Relaxed surfaces of Ag2SeO3 (P21/c)

Miller indices refer to the conventional cell with roughly a = 4.9 Å, b = 10.6 Å, c = 7.1 Å, beta = 91.2°. A slab's termination, or an adsorbate's site, needn't be the most stable one. Unless it was free, the lattice is the bulk crystal's, which may come from another functional.

A (100) slab (24 Ag, 36 O and 12 Se atoms), relaxed in r2SCAN:
72
Lattice="6.9773 0 0 0 10.3742 0 0 0 27.0488" pbc="T T F"
O 5.621 7.482 7.128
O 2.132 8.079 7.128
Se 4.644 6.114 7.375
Se 1.155 9.448 7.375
O 2.343 0.309 7.451
O 5.831 4.879 7.451
Ag 0.855 6.225 7.697
Ag 4.343 9.337 7.697
Ag 0.708 2.468 7.827
Ag 4.197 2.719 7.827
O 5.844 1.189 8.155
O 2.356 3.998 8.155
O 4.342 6.286 9.071
O 0.853 9.276 9.071
Ag 2.663 7.748 9.69
Ag 6.152 7.813 9.69
Ag 2.572 0.787 9.823
Ag 6.061 4.401 9.823
Se 5.889 0.98 9.891
Se 2.4 4.207 9.891
O 1.289 5.483 10.072
O 4.777 10.079 10.072
O 4.909 2.317 10.306
O 1.42 2.87 10.306
O 5.596 7.473 11.954
O 2.108 8.089 11.954
O 2.157 0.332 12.195
O 5.646 4.855 12.195
Se 4.54 6.157 12.277
Se 1.051 9.404 12.277
Ag 0.856 6.058 12.45
Ag 4.345 9.503 12.45
Ag 0.658 2.597 12.5
Ag 4.146 2.59 12.5
O 5.96 1.135 13.061
O 2.472 4.052 13.061
O 4.44 6.322 13.987
O 0.952 9.239 13.987
Ag 2.766 7.784 14.549
Ag 6.254 7.778 14.549
Ag 2.567 0.871 14.599
Ag 6.056 4.316 14.599
Se 5.861 0.97 14.772
Se 2.372 4.217 14.772
O 1.266 5.52 14.854
O 4.755 10.042 14.854
O 4.805 2.285 15.095
O 1.316 2.902 15.095
O 5.492 7.504 16.743
O 2.003 8.057 16.743
O 2.135 0.295 16.977
O 5.623 4.892 16.977
Ag 0.851 5.974 17.226
Se 4.512 6.167 17.158
Se 1.023 9.394 17.158
Ag 4.34 9.588 17.226
Ag 0.76 2.561 17.359
Ag 4.249 2.626 17.359
O 6.059 1.099 17.977
O 2.57 4.089 17.977
O 4.556 6.376 18.894
O 1.068 9.186 18.894
Ag 2.715 7.655 19.222
Ag 6.204 7.906 19.222
Ag 2.569 1.038 19.352
Ag 6.057 4.15 19.352
O 1.081 5.496 19.598
O 4.569 10.066 19.598
Se 5.757 0.926 19.674
Se 2.268 4.261 19.674
O 4.78 2.295 19.92
O 1.291 2.892 19.92

A (110) slab (24 Ag, 36 O and 12 Se atoms), relaxed in r2SCAN:
72
Lattice="6.9773 0 0 0.0326 11.4392 0 0 0 27.4895" pbc="T T F"
O 5.909 3.726 7.178
Ag 0.578 5.111 7.643
Ag 4.228 5.012 7.697
O 5.885 7.088 8.089
O 4.63 1.564 8.161
Se 6.031 2.476 8.387
O 2.429 6.055 8.468
Se 4.707 8.23 8.598
Ag 0.917 8.152 8.928
Ag 2.922 2.609 8.965
O 5.698 9.535 9.01
O 2.223 10.043 9.179
O 5.616 3.382 9.768
O 1.55 4.05 9.865
Se 1.127 11.068 9.98
Se 2.477 5.473 10.13
Ag 4.418 11.226 10.053
Ag 6.066 5.653 10.172
O 4.415 7.582 10.183
O 2.168 0.865 10.512
O 1.317 6.49 10.818
Ag 2.886 8.762 11.445
Ag 6.191 8.686 11.459
O 0.969 10.211 11.466
O 5.905 1.103 11.56
Ag 4.241 2.784 11.636
Ag 0.581 2.776 11.651
O 5.619 4.948 12.477
O 2.51 3.85 12.733
O 4.798 10.468 12.693
Ag 2.597 0.311 12.823
Se 5.849 0.288 13.075
Se 4.572 6.13 13.141
Ag 0.891 6.015 13.207
O 5.694 7.405 13.384
O 2.187 8.043 13.59
O 4.79 1.365 13.899
O 1.283 2.003 14.106
Se 2.405 3.279 14.348
Ag 6.086 3.393 14.282
Se 1.128 9.121 14.415
Ag 4.38 9.097 14.666
O 4.467 5.559 14.756
O 2.212 10.38 14.797
O 1.358 4.46 15.013
Ag 6.397 6.633 15.838
Ag 2.736 6.625 15.854
O 1.072 8.306 15.929
Ag 4.091 0.646 16.045
Ag 0.787 0.723 16.031
O 6.041 10.637 16.023
O 5.66 2.918 16.671
O 4.809 8.543 16.977
O 2.563 1.827 17.306
Ag 0.912 3.756 17.318
Se 4.5 3.936 17.359
Ag 2.592 9.622 17.437
Se 5.883 9.78 17.51
O 5.428 5.358 17.624
O 1.361 6.027 17.722
O 4.787 10.805 18.311
Ag 4.055 6.799 18.524
O 1.312 11.313 18.479
Ag 6.06 1.256 18.561
Se 2.271 1.178 18.892
O 4.548 3.354 19.022
Se 0.946 6.932 19.103
O 2.347 7.845 19.328
O 1.092 2.32 19.4
Ag 6.399 4.297 19.846
Ag 2.749 4.396 19.793
O 1.068 5.682 20.312

A (102) slab (32 Ag, 48 O and 16 Se atoms), relaxed in r2SCAN with the first 32 atoms held:
96
Lattice="10.3742 0 0 0 11.9383 0 0 0 25.8286" pbc="T T F"
O 0.353 5.669 11.093
O 4.834 11.638 11.093
O 6.294 1.871 11.202
O 9.267 7.84 11.202
O 1.107 0.187 11.809
O 4.08 6.156 11.809
O 10.022 2.359 11.918
O 5.54 8.328 11.918
O 2.271 2.501 12.041
O 2.916 8.47 12.041
Se 0.961 1.63 12.735
Se 4.227 7.599 12.735
Ag 4.308 1.423 12.844
Ag 2.604 4.701 12.834
Ag 0.88 7.393 12.844
Ag 2.583 10.67 12.834
Ag 7.791 1.269 12.995
Ag 9.495 4.546 12.984
Ag 7.77 7.238 12.995
Ag 6.067 10.515 12.984
Se 6.148 4.34 13.094
Se 9.414 10.309 13.094
O 7.458 3.468 13.787
O 8.103 9.437 13.787
O 4.834 3.611 13.91
O 0.353 9.58 13.91
O 6.294 5.782 14.019
O 9.267 11.752 14.019
O 1.107 4.098 14.626
O 4.08 10.067 14.626
O 5.54 0.301 14.735
O 10.022 6.27 14.735
O 4.762 7.919 6.686
O 0.428 1.932 6.796
Se 9.456 3.024 7.023
O 8.209 1.883 7.09
Se 6.11 8.91 7.171
Ag 2.967 8.562 7.796
Ag 0.098 0.127 7.911
Ag 2.224 2.255 7.878
Ag 6.573 2.857 8.045
Ag 4.491 6.185 7.992
O 5.328 10.064 8.107
O 6.887 7.911 8.308
O 9.61 3.532 8.632
O 1.081 8.228 8.946
O 4.084 2.272 8.969
O 5.521 4.44 9.12
O 9.928 10.42 9.141
O 2.946 4.621 9.158
O 2.199 10.526 9.166
Se 4.178 3.715 9.92
Se 0.914 9.656 9.881
Ag 7.746 9.285 10.031
Ag 2.692 0.626 10.131
Ag 0.982 3.522 10.148
Ag 2.516 6.803 10.127
Ag 4.491 9.359 10.077
Se 6.096 0.452 10.223
Se 9.443 6.43 10.232
Ag 6.134 6.729 10.24
Ag 8.028 3.233 10.447
Ag 9.398 0.605 10.453
O 8.108 5.522 10.82
O 7.416 11.444 10.779
O 2.241 6.458 14.737
O 2.899 0.419 14.825
Se 1.013 5.558 15.526
Se 4.227 11.493 15.558
Ag 0.897 11.139 15.699
Ag 2.587 2.48 15.788
Ag 5.788 2.545 15.815
Ag 7.892 5.413 15.791
Ag 9.709 8.518 15.8
Se 9.343 2.389 15.933
Se 6.164 8.341 15.882
Ag 7.805 11.251 15.908
Ag 2.705 8.393 15.965
O 7.998 1.497 16.465
Ag 5.039 5.284 16.455
O 7.547 7.537 16.506
O 4.87 7.543 16.609
O 0.254 1.556 16.701
O 6.326 9.778 16.831
O 9.138 3.786 16.915
O 3.363 3.967 17.293
O 1.788 9.919 17.459
O 4.786 1.794 17.705
O 0.154 7.858 17.796
Ag 7.226 3.764 17.956
Ag 8.192 9.449 18.048
Ag 9.932 11.904 17.984
Se 4.091 3.059 18.57
Se 0.972 9.025 18.67
O 5.411 4.065 18.947
O 10.028 10.084 19.108
